Relaxed structures from a DFT study of interstitial O near the interface of amorphous SiO2 on amorphous InGaZnO4

They can include metastable forms and reference structures, such as a clean host or a free molecule. Learned potentials proposed many of the starting structures, and made any amorphous part.

A periodic cell (Ga20In20O151Si35Zn20, charge +1, net moment 1 μB), relaxed in HSE06:
246
Lattice="11 0 0 0 11 0 0 0 26.3236" pbc="T T T"
O 6.835 4.579 0.012
O 7.537 9.948 0.089
Si 9.216 10.079 0.063
O 9.64 0.535 0.448
O 6.663 1.913 0.415
O 4.605 3.772 0.548
O 1.49 7.503 0.496
Zn 8.796 2.174 0.604
Zn 0.389 5.769 0.582
Ga 6.232 0.168 0.694
O 2.163 2.48 0.705
O 2.023 10.436 0.74
In 5.338 5.807 0.893
O 9.457 6.06 0.931
O 9.883 9.04 1.165
O 6.49 7.596 1.264
Ga 0.71 8.733 1.807
In 8.569 7.536 1.916
O 3.643 8.505 1.853
Zn 3.001 3.839 1.965
In 1.945 0.963 2.156
O 9.05 3.206 2.214
O 1.035 4.697 2.172
O 6.184 10.714 2.463
Zn 5.533 8.861 2.593
O 4.376 5.367 2.698
O 2.744 8.16 2.732
Ga 10.716 3.533 2.865
O 10.934 7.429 3.038
O 0.816 10.104 3.128
O 5.991 2.729 3.214
O 3.498 10.859 3.244
O 0.424 1.891 3.254
O 3.107 2.504 3.428
Zn 7.86 2.449 3.489
O 8.157 8.52 3.679
Ga 5.607 4.419 3.796
O 7.064 5.545 3.942
Zn 0.813 5.86 3.886
In 5.031 1.044 3.972
Zn 3.852 6.834 3.98
Zn 7.511 10.308 3.958
O 8.586 0.85 4.33
O 5.249 8.067 4.342
Ga 2.266 10.018 4.269
O 10.427 4.445 4.509
In 10.655 0.629 4.705
In 9.996 8.152 4.759
O 2.426 6.076 4.94
Zn 6.907 7.289 5.035
Ga 2.626 2.201 5.178
O 6.142 10.782 5.257
O 1.782 0.538 5.418
In 8.497 4.877 5.356
O 4.786 4.556 5.453
O 7.328 3.149 5.607
O 2.731 8.948 5.63
O 10.618 9.82 5.704
O 8.676 6.897 5.821
O 4.304 1.82 5.875
Zn 5.071 9.269 6.011
O 0.229 6.993 6.064
O 1.908 3.528 6.269
Ga 3.183 4.943 6.333
In 8 1.296 6.448
O 10.173 1.844 6.366
Zn 10.929 3.639 6.413
Ga 1.923 7.513 6.501
Ga 5.688 3.524 6.753
O 6.287 7.933 7.008
O 9.484 4.765 7.288
In 2.052 10.461 7.313
O 3.049 6.387 7.436
O 8.238 10.49 7.41
Ga 10.046 6.609 7.481
Ga 4.529 0.959 7.643
O 6.153 1.831 7.621
Zn 10.1 9.793 7.593
O 4.253 10.136 7.586
O 6.613 4.91 7.689
O 4.015 3.876 7.899
Ga 7.571 8.864 7.936
O 2.765 1.266 8.149
O 1.594 8.593 8.114
O 9.258 8.108 8.239
Zn 10.39 1.635 8.421
Zn 5.728 6.631 8.443
O 8.509 2.23 8.473
Ga 2.413 3.011 8.479
O 0.348 10.954 8.481
Ga 7.978 4.035 8.629
O 0.576 3.257 8.747
O 0.408 6.143 8.745
Ga 6.783 1.503 9.445
In 2.304 6.986 9.394
O 4.356 7.663 9.514
O 6.877 9.16 9.624
O 5.019 0.722 9.685
Ga 10.796 4.695 9.662
In 4.772 9.631 9.779
O 6.629 3.323 9.94
Zn 4.834 4.098 9.852
O 8.963 4.929 9.923
Zn 0.909 9.687 10.06
O 3.124 3.024 10.261
O 6.299 6.156 10.441
O 3.504 5.568 10.562
O 2.848 10.146 10.761
O 7.65 0.743 10.861
O 10.289 10.403 10.878
In 3.15 1.139 11.044
In 8.344 9.723 10.972
O 1.379 8.013 11.074
Ga 7.941 5.857 11.228
O 0.537 4.998 11.323
Ga 4.779 6.748 11.335
O 9.766 2.535 11.447
Zn 2.369 4.303 11.528
O 8.972 7.301 11.685
Ga 10.58 0.934 11.902
In 7.741 2.658 11.857
O 1.283 1.618 12.01
O 4.754 8.518 12.059
O 5.709 2.517 12.352
In 0.127 6.935 12.354
Zn 10.566 3.87 12.623
O 7.596 4.649 12.576
In 2.696 8.934 12.756
O 7.575 9.503 12.873
O 3.605 1.156 13.098
O 4.565 5.736 13.075
O 9.919 0.063 13.448
O 2.192 6.882 13.375
O 2.458 4.196 13.458
Si 5.12 1.564 13.555
Zn 8.505 7.903 13.565
Ga 5.747 9.216 13.551
O 5.924 0.154 13.671
O 10.236 5.525 13.653
O 10.401 8.403 13.707
O 1.359 10.147 13.759
Zn 7.899 0.205 13.864
In 5.963 4.253 13.901
Si 3.116 5.646 13.9
In 1.911 2.098 14.021
O 8.226 2.116 14.021
O 10.856 2.709 14.146
Si 10.831 9.89 14.168
O 6.631 7.775 14.417
O 4.067 9.24 14.519
O 5.131 2.572 14.785
Si 9.47 2.572 14.983
Si 9.752 5.477 15.194
O 8.643 6.666 15.405
O 9.089 4.049 15.536
O 6.353 5.322 15.536
O 3.409 5.663 15.486
Si 6.994 6.75 15.634
O 10.352 10.036 15.728
O 2.086 2.024 15.989
O 0.023 5.717 16.139
Si 4.039 9.716 16.087
O 9.727 1.567 16.215
O 5.361 10.626 16.268
O 7.877 10.82 16.432
O 2.727 10.531 16.522
Si 9.489 0.033 16.657
Si 3.571 5.139 17.017
O 4.362 3.757 17.074
O 6.65 7.415 17.058
O 4.224 8.481 17.094
Si 6.49 0.216 17.233
Si 2.441 1.013 17.159
O 6.281 1.808 17.407
O 2.072 4.982 17.628
Si 0.558 5.543 17.639
Si 4.928 2.544 17.948
Si 5.253 7.516 17.875
O 3.757 1.434 18.022
O 4.438 6.135 17.959
O 1.23 0.941 18.228
O 9.876 10.799 18.193
O 0.546 7.029 18.283
O 10.562 4.585 18.492
O 6.455 10.539 18.699
Si 10.878 0.743 19.057
O 10.038 2.109 19.289
O 5.719 8.095 19.323
O 5.318 3.107 19.422
O 2.579 8.144 19.6
Si 1.14 7.411 19.718
Si 10.298 3.62 19.759
Si 5.854 9.624 19.878
O 4.335 9.986 20.327
O 3.074 3.993 20.448
O 0.22 0.063 20.472
O 0.148 8.421 20.494
O 1.341 6.055 20.562
O 0.604 3.551 20.69
Si 4.657 3.858 20.668
O 9.081 4.175 20.706
O 5.192 5.378 20.859
Si 3.308 8.865 20.857
Si 1.737 4.594 21.088
O 6.732 9.815 21.211
Si 0.581 9.751 21.322
O 4.013 7.694 21.747
O 2.155 9.632 21.692
O 4.931 3.028 22.027
Si 4.95 6.421 22.063
Si 8.786 3.996 22.283
O 6.426 6.94 22.427
O 7.506 3.061 22.518
O 1.86 4.729 22.686
O 10.798 9.803 22.714
Si 6.733 10.386 22.739
O 6.064 0.853 22.861
O 8.846 8.033 22.872
Si 6.083 2.449 22.983
O 10.112 3.439 23.011
O 8.484 5.417 23.097
O 8.307 10.606 23.098
Si 7.781 6.899 23.249
O 4.3 5.586 23.321
Si 9.404 9.473 23.401
O 6.04 9.37 23.758
Si 2.862 5.059 23.885
O 5.768 2.911 24.512
Si 10.52 3.434 24.579
O 2.28 6.322 24.739
O 0.683 2.352 24.838
O 2.921 3.688 24.766
O 7.477 6.953 24.86
O 9.677 9.425 24.987
O 2.932 0.913 25.077
O 2.814 9.068 25.052
O 10.841 4.922 25.18
O 9.083 3.169 25.326
Si 2.207 2.358 25.406
In 8.651 5.264 25.569
In 6.066 8.492 25.557
Si 2.706 7.567 25.682
Si 3.107 10.473 25.855
O 4.298 7.21 26.044
Si 5.912 3.23 26.082
O 4.728 10.341 26.283

A periodic cell (Ga20In20O151Si35Zn20), relaxed in HSE06:
246
Lattice="11 0 0 0 11 0 0 0 26.3236" pbc="T T T"
O 6.837 4.571 -0.002
O 7.563 9.972 0.117
Si 9.239 10.077 0.059
O 9.7 0.536 0.397
O 6.7 1.915 0.393
O 4.611 3.747 0.529
O 1.471 7.519 0.472
Zn 8.831 2.164 0.562
Zn 0.413 5.801 0.559
Ga 6.249 0.177 0.688
O 2.127 2.499 0.715
O 2.092 10.446 0.805
In 5.335 5.816 0.908
O 9.499 6.044 0.969
O 6.594 7.477 1.139
O 9.892 9.042 1.159
Ga 0.71 8.745 1.847
In 8.568 7.535 1.933
Zn 3.032 3.832 1.96
In 1.901 0.986 2.182
O 9.094 3.208 2.166
O 1.07 4.75 2.175
O 3.536 8.055 2.164
O 6.128 10.815 2.472
O 4.389 5.288 2.696
Zn 4.864 9.342 2.764
Ga 10.724 3.619 2.862
O 2.324 8.325 2.91
O 10.811 7.463 3.059
O 0.694 10.271 3.123
O 6.035 2.772 3.204
O 0.484 2.025 3.337
O 3.55 10.791 3.318
O 3.16 2.431 3.397
Zn 7.895 2.447 3.421
O 8.135 8.535 3.696
Ga 5.639 4.442 3.813
Zn 0.841 5.965 3.842
Zn 3.871 6.869 3.826
O 7.06 5.603 3.943
Zn 7.456 10.305 3.886
In 5.025 1.146 4.003
Ga 2.197 9.899 4.182
O 8.578 0.845 4.262
O 5.187 8.19 4.396
O 10.392 4.533 4.491
In 10.645 0.633 4.66
In 9.94 8.17 4.803
O 2.458 6.145 4.907
Zn 6.872 7.37 4.962
Ga 2.567 2.191 5.146
O 6.187 10.883 5.276
O 1.752 0.541 5.378
In 8.466 4.921 5.372
O 4.786 4.565 5.455
O 7.307 3.183 5.617
O 2.622 9.019 5.7
O 10.556 9.847 5.726
O 4.25 1.845 5.882
O 8.623 6.931 5.874
Zn 5.093 9.318 6.03
O 0.21 7.015 6.092
O 1.887 3.558 6.207
O 10.126 1.873 6.312
Zn 10.904 3.663 6.325
Ga 3.162 4.971 6.274
In 7.938 1.27 6.372
Ga 1.91 7.527 6.506
Ga 5.673 3.546 6.763
O 6.274 7.954 7.024
O 9.478 4.778 7.296
In 2.015 10.479 7.261
O 2.999 6.371 7.437
Ga 10.029 6.63 7.502
O 8.191 10.53 7.469
Ga 4.507 0.979 7.635
O 6.128 1.848 7.61
Zn 10.06 9.84 7.607
O 4.255 10.154 7.581
O 6.6 4.919 7.714
O 3.998 3.887 7.895
Ga 7.563 8.868 7.939
O 2.749 1.266 8.162
O 1.603 8.62 8.182
Zn 10.376 1.665 8.341
O 9.254 8.138 8.272
O 8.493 2.229 8.45
Zn 5.741 6.637 8.439
Ga 2.412 3.019 8.476
O 0.335 10.991 8.454
Ga 7.985 4.031 8.611
O 0.582 3.265 8.733
O 0.38 6.17 8.782
Ga 6.807 1.489 9.409
In 2.308 6.971 9.396
O 4.363 7.646 9.513
O 6.865 9.132 9.634
O 5.032 0.718 9.682
Ga 10.798 4.688 9.654
In 4.764 9.626 9.733
Zn 4.841 4.09 9.83
O 6.634 3.307 9.939
O 8.965 4.894 9.934
Zn 0.931 9.643 9.993
O 3.134 3.015 10.261
O 6.312 6.144 10.45
O 3.511 5.557 10.567
O 7.669 0.728 10.841
O 2.866 10.126 10.756
In 8.36 9.705 10.933
O 10.318 10.352 10.86
In 3.171 1.121 11.02
O 1.402 7.993 11.095
Ga 7.951 5.835 11.229
O 0.549 4.969 11.322
Ga 4.789 6.735 11.329
O 9.783 2.501 11.444
Zn 2.383 4.287 11.528
O 8.995 7.268 11.686
In 7.755 2.65 11.821
Ga 10.604 0.895 11.862
O 1.301 1.587 11.999
O 4.759 8.487 12.072
In 0.143 6.904 12.348
O 5.737 2.497 12.363
Zn 10.585 3.834 12.616
O 7.616 4.626 12.58
In 2.704 8.912 12.736
O 7.586 9.482 12.839
O 3.627 1.136 13.084
O 4.581 5.708 13.078
O 9.944 0.038 13.424
O 2.206 6.856 13.387
O 2.474 4.169 13.461
Zn 8.522 7.892 13.546
Ga 5.763 9.194 13.54
Si 5.138 1.54 13.555
O 10.255 5.492 13.649
O 5.943 0.131 13.675
O 10.418 8.378 13.703
Zn 7.922 0.195 13.787
O 1.38 10.123 13.767
In 5.979 4.225 13.894
Si 3.133 5.621 13.9
In 1.927 2.062 14.006
O 8.247 2.092 14.012
O 10.878 2.684 14.151
Si 10.847 9.868 14.155
O 6.667 7.766 14.419
O 4.091 9.219 14.521
O 5.143 2.545 14.789
Si 9.488 2.542 14.977
Si 9.773 5.446 15.189
O 8.668 6.636 15.409
O 9.109 4.019 15.538
O 6.371 5.305 15.525
O 3.429 5.642 15.487
Si 7.022 6.729 15.629
O 10.359 10.013 15.712
O 2.111 1.99 15.976
O 0.049 5.687 16.13
Si 4.066 9.689 16.087
O 9.738 1.538 16.213
O 5.381 10.604 16.286
O 2.752 10.5 16.524
O 7.895 10.785 16.47
Si 9.505 0.003 16.655
Si 3.596 5.122 17.016
Si 2.47 0.985 17.149
O 4.381 3.736 17.072
O 6.678 7.389 17.058
O 4.249 8.451 17.091
Si 6.509 0.194 17.253
O 6.305 1.789 17.416
O 2.097 4.974 17.632
Si 0.578 5.519 17.631
Si 4.949 2.526 17.947
Si 5.282 7.493 17.874
O 3.782 1.412 18.015
O 4.469 6.11 17.961
O 1.267 0.911 18.224
O 9.92 10.756 18.183
O 0.54 7.004 18.279
O 10.591 4.546 18.474
O 6.463 10.531 18.727
Si 10.914 0.706 19.046
O 10.075 2.07 19.266
O 5.743 8.076 19.321
O 5.328 3.093 19.421
O 2.573 8.117 19.591
Si 10.327 3.58 19.741
Si 1.132 7.388 19.716
Si 5.857 9.602 19.892
O 4.329 9.955 20.312
O 0.252 0.038 20.467
O 3.094 4.002 20.451
O 0.147 8.403 20.494
O 1.328 6.034 20.559
O 0.629 3.524 20.68
Si 4.675 3.844 20.672
O 9.09 4.111 20.663
Si 3.31 8.831 20.85
O 5.232 5.355 20.868
Si 1.747 4.581 21.093
O 6.709 9.781 21.241
Si 0.591 9.727 21.327
O 4.018 7.66 21.729
O 2.163 9.593 21.695
O 4.939 2.997 22.019
Si 4.971 6.402 22.068
Si 8.793 3.968 22.245
O 6.433 6.954 22.427
O 7.517 3.027 22.497
O 1.869 4.726 22.688
O 10.809 9.801 22.716
O 8.864 8.033 22.82
Si 6.738 10.363 22.768
O 6.063 0.829 22.871
Si 6.094 2.426 22.981
O 10.122 3.427 22.983
O 8.501 5.41 22.978
O 8.319 10.6 23.079
Si 7.819 6.877 23.202
O 4.312 5.567 23.315
Si 9.408 9.46 23.39
O 6.079 9.359 23.818
Si 2.868 5.069 23.893
O 5.777 2.899 24.5
Si 10.524 3.454 24.554
O 2.297 6.344 24.727
O 0.685 2.369 24.824
O 2.917 3.7 24.776
O 7.555 6.917 24.81
O 9.659 9.399 24.977
O 2.93 0.925 25.102
O 2.816 9.09 25.08
O 10.844 4.941 25.151
O 9.086 3.189 25.297
Si 2.2 2.371 25.419
In 8.66 5.276 25.623
In 6.135 8.439 25.607
Si 2.718 7.579 25.703
Si 3.13 10.487 25.885
O 4.307 7.219 26.038
Si 5.926 3.227 26.073
O 4.737 10.352 26.319

A periodic cell (Ga20In20O151Si35Zn20), relaxed in HSE06:
246
Lattice="11 0 0 0 11 0 0 0 26.3236" pbc="T T T"
O 7.566 9.975 0.114
Si 9.242 10.081 0.056
O 9.703 0.54 0.394
O 6.703 1.918 0.391
O 4.614 3.751 0.527
O 1.475 7.522 0.469
Zn 8.834 2.168 0.56
Zn 0.417 5.804 0.556
Ga 6.252 0.18 0.686
O 2.13 2.502 0.712
O 2.092 10.448 0.803
In 5.34 5.819 0.906
O 9.503 6.047 0.967
O 6.599 7.48 1.136
O 9.896 9.046 1.155
Ga 0.715 8.751 1.842
In 8.573 7.539 1.93
Zn 3.035 3.836 1.957
In 1.904 0.99 2.179
O 9.098 3.212 2.163
O 1.074 4.754 2.172
O 3.539 8.058 2.163
O 6.132 10.819 2.47
O 4.393 5.292 2.693
Zn 4.867 9.347 2.762
Ga 10.728 3.623 2.859
O 2.327 8.33 2.908
O 10.815 7.467 3.055
O 0.697 10.275 3.121
O 6.039 2.776 3.201
O 0.487 2.029 3.334
O 3.553 10.796 3.314
O 3.163 2.435 3.394
Zn 7.898 2.451 3.419
O 8.139 8.539 3.693
Ga 5.643 4.446 3.811
Zn 0.845 5.97 3.838
Zn 3.875 6.873 3.824
O 7.064 5.607 3.94
Zn 7.46 10.309 3.884
In 5.029 1.15 4.001
Ga 2.201 9.903 4.179
O 8.582 0.848 4.259
O 5.191 8.193 4.394
O 10.396 4.538 4.488
In 10.649 0.637 4.657
In 9.944 8.174 4.799
O 2.462 6.149 4.904
Zn 6.876 7.375 4.959
Ga 2.57 2.195 5.143
O 6.19 10.887 5.274
O 1.756 0.545 5.376
In 8.47 4.926 5.369
O 4.79 4.569 5.452
O 7.311 3.187 5.614
O 2.626 9.023 5.697
O 10.56 9.851 5.723
O 4.254 1.849 5.879
O 8.627 6.936 5.871
Zn 5.097 9.322 6.027
O 0.214 7.019 6.088
O 1.891 3.562 6.205
O 10.13 1.878 6.31
Zn 10.908 3.667 6.322
Ga 3.166 4.975 6.271
In 7.942 1.274 6.369
Ga 1.914 7.531 6.503
Ga 5.677 3.55 6.761
O 6.278 7.957 7.021
O 9.482 4.782 7.293
In 2.019 10.483 7.258
O 3.003 6.375 7.434
Ga 10.033 6.635 7.499
O 8.195 10.534 7.467
Ga 4.511 0.983 7.633
O 6.132 1.853 7.607
Zn 10.063 9.844 7.604
O 4.259 10.158 7.578
O 6.604 4.923 7.711
O 4.002 3.891 7.892
Ga 7.566 8.872 7.936
O 2.753 1.27 8.16
O 1.607 8.624 8.179
Zn 10.38 1.67 8.338
O 9.258 8.142 8.269
O 8.496 2.233 8.446
Zn 5.744 6.641 8.435
Ga 2.416 3.023 8.472
O 0.339 10.995 8.451
Ga 7.989 4.035 8.608
O 0.586 3.269 8.73
O 0.384 6.174 8.778
Ga 6.811 1.493 9.406
In 2.312 6.975 9.393
O 4.367 7.65 9.51
O 6.869 9.136 9.632
O 5.036 0.722 9.679
Ga 10.802 4.693 9.65
In 4.768 9.63 9.73
Zn 4.845 4.094 9.827
O 6.638 3.311 9.935
O 8.969 4.899 9.931
Zn 0.935 9.646 9.989
O 3.138 3.019 10.257
O 6.315 6.148 10.447
O 3.514 5.561 10.564
O 7.673 0.731 10.838
O 2.869 10.13 10.752
In 8.364 9.708 10.93
O 10.322 10.356 10.856
In 3.174 1.125 11.015
O 1.406 7.997 11.091
Ga 7.955 5.84 11.225
O 0.552 4.974 11.318
Ga 4.793 6.74 11.325
O 9.787 2.506 11.44
Zn 2.387 4.291 11.524
O 8.998 7.273 11.682
In 7.759 2.654 11.818
Ga 10.607 0.899 11.858
O 1.304 1.591 11.995
O 4.763 8.492 12.068
In 0.146 6.909 12.345
O 5.74 2.502 12.358
Zn 10.588 3.838 12.613
O 7.619 4.631 12.576
In 2.708 8.917 12.732
O 7.589 9.486 12.836
O 3.63 1.14 13.08
O 4.584 5.712 13.075
O 9.947 0.042 13.419
O 2.21 6.86 13.383
O 2.478 4.173 13.457
Zn 8.526 7.896 13.543
Ga 5.767 9.198 13.536
Si 5.141 1.544 13.55
O 10.259 5.496 13.646
O 5.946 0.135 13.671
O 10.421 8.382 13.699
Zn 7.925 0.199 13.782
O 1.383 10.128 13.763
In 5.982 4.229 13.89
Si 3.137 5.625 13.896
In 1.93 2.067 14.002
O 8.25 2.097 14.008
O 10.882 2.688 14.147
Si 10.85 9.872 14.151
O 6.67 7.77 14.415
O 4.095 9.224 14.517
O 5.146 2.549 14.785
Si 9.491 2.547 14.973
Si 9.776 5.45 15.185
O 8.671 6.64 15.405
O 9.112 4.023 15.533
O 6.374 5.309 15.521
O 3.432 5.646 15.484
Si 7.024 6.733 15.625
O 10.361 10.017 15.708
O 2.115 1.994 15.972
O 0.051 5.691 16.127
Si 4.07 9.693 16.083
O 9.741 1.542 16.209
O 5.384 10.608 16.282
O 2.755 10.504 16.52
O 7.897 10.789 16.467
Si 9.507 0.007 16.651
Si 3.599 5.126 17.012
Si 2.473 0.989 17.145
O 4.384 3.74 17.068
O 6.681 7.393 17.054
O 4.253 8.455 17.087
Si 6.512 0.198 17.249
O 6.308 1.793 17.412
O 2.1 4.977 17.628
Si 0.581 5.522 17.628
Si 4.952 2.53 17.943
Si 5.285 7.497 17.87
O 3.785 1.415 18.011
O 4.472 6.114 17.957
O 1.27 0.915 18.22
O 9.923 10.76 18.179
O 0.543 7.007 18.277
O 10.594 4.549 18.472
O 6.466 10.535 18.723
Si 10.917 0.71 19.042
O 10.078 2.074 19.263
O 5.745 8.08 19.317
O 5.331 3.097 19.418
O 2.576 8.119 19.589
Si 10.33 3.583 19.738
Si 1.135 7.391 19.713
Si 5.86 9.606 19.889
O 4.331 9.959 20.308
O 3.097 4.006 20.448
O 0.255 0.041 20.463
O 0.149 8.406 20.491
O 1.331 6.037 20.557
O 0.632 3.527 20.678
Si 4.678 3.848 20.669
O 9.093 4.114 20.66
Si 3.312 8.834 20.847
O 5.235 5.358 20.865
Si 1.75 4.584 21.091
O 6.711 9.785 21.238
Si 0.594 9.73 21.324
O 4.022 7.664 21.726
O 2.166 9.596 21.692
O 4.942 3 22.016
Si 4.974 6.406 22.066
Si 8.796 3.971 22.243
O 6.436 6.957 22.425
O 7.52 3.03 22.495
O 1.873 4.729 22.685
O 10.812 9.805 22.713
O 8.867 8.036 22.817
Si 6.74 10.366 22.765
O 6.066 0.832 22.868
Si 6.097 2.429 22.979
O 10.125 3.43 22.981
O 8.505 5.413 22.976
O 8.322 10.604 23.076
Si 7.823 6.88 23.2
O 4.315 5.57 23.312
Si 9.411 9.464 23.387
O 6.082 9.363 23.816
Si 2.871 5.072 23.891
O 5.779 2.902 24.497
Si 10.527 3.457 24.551
O 2.301 6.347 24.726
O 0.688 2.371 24.822
O 2.92 3.702 24.773
O 7.559 6.92 24.808
O 9.661 9.402 24.973
O 2.932 0.927 25.101
O 10.847 4.944 25.149
O 2.82 9.093 25.078
O 9.09 3.192 25.295
Si 2.203 2.374 25.416
In 8.664 5.279 25.621
In 6.139 8.442 25.605
Si 2.722 7.582 25.701
Si 3.132 10.489 25.884
O 4.311 7.222 26.036
Si 5.93 3.23 26.07
O 6.84 4.574 26.319
O 4.739 10.355 26.319

A periodic cell (Ga20In20O151Si35Zn20, charge -1, net moment 1 μB), relaxed in HSE06:
246
Lattice="11 0 0 0 11 0 0 0 26.3236" pbc="T T T"
O 6.813 4.553 0.035
Si 9.234 10.098 0.121
O 7.552 10.012 0.183
O 4.601 10.431 0.182
O 6.637 1.908 0.436
O 9.707 0.552 0.481
O 4.555 3.782 0.511
Zn 0.454 5.819 0.533
O 1.369 7.554 0.517
Zn 8.752 2.14 0.617
Ga 6.19 0.165 0.741
O 2.044 2.468 0.656
O 1.929 10.411 0.78
In 5.352 5.876 0.912
O 9.56 5.949 1.127
O 6.784 7.395 1.101
O 3.806 7.718 1.152
O 9.877 9.026 1.169
Zn 2.959 3.85 1.87
Ga 0.736 8.729 1.906
In 8.652 7.524 2.047
In 1.733 0.982 2.132
O 9.008 3.159 2.234
O 1.033 4.752 2.198
Zn 4.47 9.283 2.461
O 6.014 10.799 2.521
O 4.294 5.35 2.657
Ga 10.64 3.664 2.864
O 2.255 8.352 3.036
O 10.656 7.498 3.14
O 0.574 10.332 3.12
O 5.968 2.858 3.192
O 3.391 10.804 3.164
O 3.069 2.447 3.287
O 0.419 2.079 3.385
Zn 7.801 2.464 3.536
Zn 3.523 6.952 3.601
In 4.864 1.188 3.76
Ga 5.537 4.531 3.792
O 8.035 8.61 3.783
O 7.022 5.628 3.918
Zn 0.713 6.001 3.861
O 5.01 8.157 4.099
Zn 7.182 10.318 4.059
Ga 2.106 9.87 4.155
O 8.422 0.812 4.392
O 10.291 4.583 4.492
In 10.576 0.624 4.636
Zn 6.721 7.39 4.821
O 2.334 6.169 4.928
In 9.832 8.25 4.893
Ga 2.487 2.241 5.044
O 1.787 0.555 5.33
O 5.664 10.868 5.33
In 8.375 4.989 5.413
O 4.785 4.727 5.468
O 7.267 3.201 5.638
O 4.297 2.096 5.667
O 2.634 9.043 5.728
O 10.685 9.863 5.762
O 8.533 6.982 5.939
Zn 4.77 9.074 5.882
O 1.859 3.594 6.129
O 0.136 7.067 6.135
Ga 3.119 5.01 6.238
O 10.18 1.903 6.287
Zn 10.89 3.721 6.271
In 8.043 1.393 6.491
Ga 1.853 7.544 6.492
Ga 5.581 3.532 6.714
Ga 4.674 0.744 6.93
O 6.153 7.896 6.876
O 8.177 10.425 7.147
O 9.463 4.798 7.296
In 1.991 10.509 7.261
O 2.957 6.398 7.426
Ga 9.983 6.651 7.541
O 6.074 1.738 7.627
Zn 10.041 9.868 7.614
O 4.277 10.061 7.576
O 6.575 4.885 7.702
Ga 7.487 8.831 7.747
O 2.975 1.239 7.869
O 3.987 3.927 7.862
O 1.586 8.641 8.211
Zn 10.433 1.726 8.339
O 9.188 8.176 8.283
O 8.543 2.252 8.407
Ga 2.509 2.887 8.421
Zn 5.698 6.604 8.363
O 0.328 0.03 8.461
Ga 7.958 4 8.595
O 0.675 3.248 8.708
O 0.337 6.176 8.812
In 2.298 6.941 9.385
O 6.827 9.182 9.449
Ga 6.525 1.441 9.474
O 4.367 7.599 9.506
Ga 10.825 4.64 9.629
In 4.697 9.605 9.65
Zn 4.805 4.085 9.778
O 6.58 3.271 9.911
O 8.978 4.788 9.939
Zn 0.938 9.59 9.998
O 4.992 0.592 10.059
O 3.145 2.916 10.227
O 6.357 6.146 10.43
O 3.529 5.506 10.556
O 7.708 0.749 10.7
In 8.328 9.727 10.747
O 2.799 10.067 10.79
O 10.318 10.298 10.85
In 3.22 1.053 11.124
O 1.41 7.913 11.099
Ga 7.984 5.788 11.203
O 0.57 4.893 11.309
Ga 4.819 6.697 11.302
O 9.838 2.422 11.449
Zn 2.401 4.205 11.49
In 7.803 2.618 11.746
O 9.065 7.177 11.662
Ga 10.658 0.82 11.871
O 1.347 1.522 12.06
O 4.768 8.427 12.081
In 0.166 6.831 12.35
O 5.811 2.45 12.388
Zn 10.611 3.773 12.617
O 7.671 4.57 12.55
In 2.723 8.849 12.724
O 7.591 9.469 12.668
O 4.637 5.66 13.058
O 3.689 1.121 13.184
O 2.533 4.121 13.437
O 2.25 6.801 13.382
Zn 8.555 7.92 13.431
O 9.996 10.972 13.437
Ga 5.806 9.172 13.495
Si 5.222 1.511 13.598
O 6.023 0.093 13.701
Zn 7.991 0.157 13.675
O 10.313 5.426 13.671
O 10.435 8.317 13.717
O 1.419 10.029 13.813
In 6.061 4.198 13.889
Si 3.192 5.573 13.878
O 8.313 2.046 13.992
In 1.975 2.059 14.052
O 10.929 2.649 14.167
Si 10.881 9.797 14.187
O 6.803 7.815 14.406
O 4.176 9.2 14.533
O 5.27 2.523 14.826
Si 9.532 2.497 14.981
Si 9.828 5.401 15.21
O 9.149 3.973 15.547
O 6.4 5.355 15.481
O 3.481 5.602 15.469
O 8.744 6.593 15.452
Si 7.111 6.748 15.615
O 10.372 9.96 15.738
O 2.149 2.003 16.027
Si 4.152 9.7 16.084
O 9.797 1.497 16.218
O 0.109 5.634 16.151
O 5.435 10.653 16.315
O 2.826 10.508 16.496
O 7.94 10.784 16.568
Si 9.551 10.974 16.692
Si 3.671 5.127 17.007
O 6.749 7.415 17.04
O 4.442 3.732 17.076
O 4.327 8.48 17.115
Si 2.542 0.97 17.163
Si 6.551 0.217 17.313
O 6.359 1.814 17.522
O 2.184 5.011 17.654
Si 0.653 5.52 17.652
O 4.56 6.116 17.935
Si 5.363 7.505 17.871
O 3.839 1.411 18.041
Si 4.982 2.548 18.002
O 10.003 10.738 18.216
O 1.37 0.823 18.258
O 0.579 7.01 18.29
O 10.707 4.54 18.522
O 6.478 10.538 18.776
Si 0.009 0.681 19.071
O 10.23 2.074 19.25
O 5.817 8.062 19.33
O 5.254 3.162 19.479
O 2.597 8.07 19.639
Si 1.119 7.418 19.742
Si 10.424 3.569 19.777
Si 5.89 9.582 19.924
O 4.354 9.911 20.328
O 0.318 0.083 20.529
O 0.153 8.487 20.467
O 9.097 4.008 20.599
O 3.092 4.218 20.611
O 1.203 6.103 20.657
O 0.66 3.581 20.812
Si 4.661 3.916 20.761
Si 3.339 8.794 20.888
O 5.347 5.367 20.999
Si 1.71 4.706 21.259
O 6.731 9.763 21.277
Si 0.635 9.753 21.367
O 2.202 9.573 21.727
O 4.048 7.643 21.78
O 4.869 2.995 22.066
Si 8.772 3.99 22.18
Si 5 6.406 22.194
O 7.443 3.146 22.488
O 6.418 7.008 22.636
O 8.579 5.508 22.704
O 6.108 0.875 22.817
O 8.867 8.131 22.79
O 10.878 9.809 22.77
Si 6.819 10.428 22.768
O 1.805 4.941 22.852
Si 6.069 2.463 22.996
O 10.038 3.417 22.994
O 8.411 10.707 22.989
Si 7.923 6.891 23.173
O 4.281 5.556 23.388
Si 9.436 9.535 23.393
O 6.23 9.495 23.911
Si 2.882 5.047 24.058
O 5.771 2.884 24.528
Si 10.458 3.431 24.558
O 2.913 3.548 24.689
O 0.616 2.329 24.769
O 7.813 6.859 24.797
O 9.591 9.479 24.988
O 2.823 0.827 25.065
O 10.801 4.911 25.159
O 2.482 6.127 25.218
O 2.876 8.989 25.191
O 9.046 3.158 25.343
Si 2.128 2.287 25.367
O 4.668 7.156 25.648
In 6.426 8.363 25.562
In 8.68 5.231 25.803
Si 3.046 10.438 25.926
Si 2.882 7.561 26.025
Si 5.883 3.228 26.103
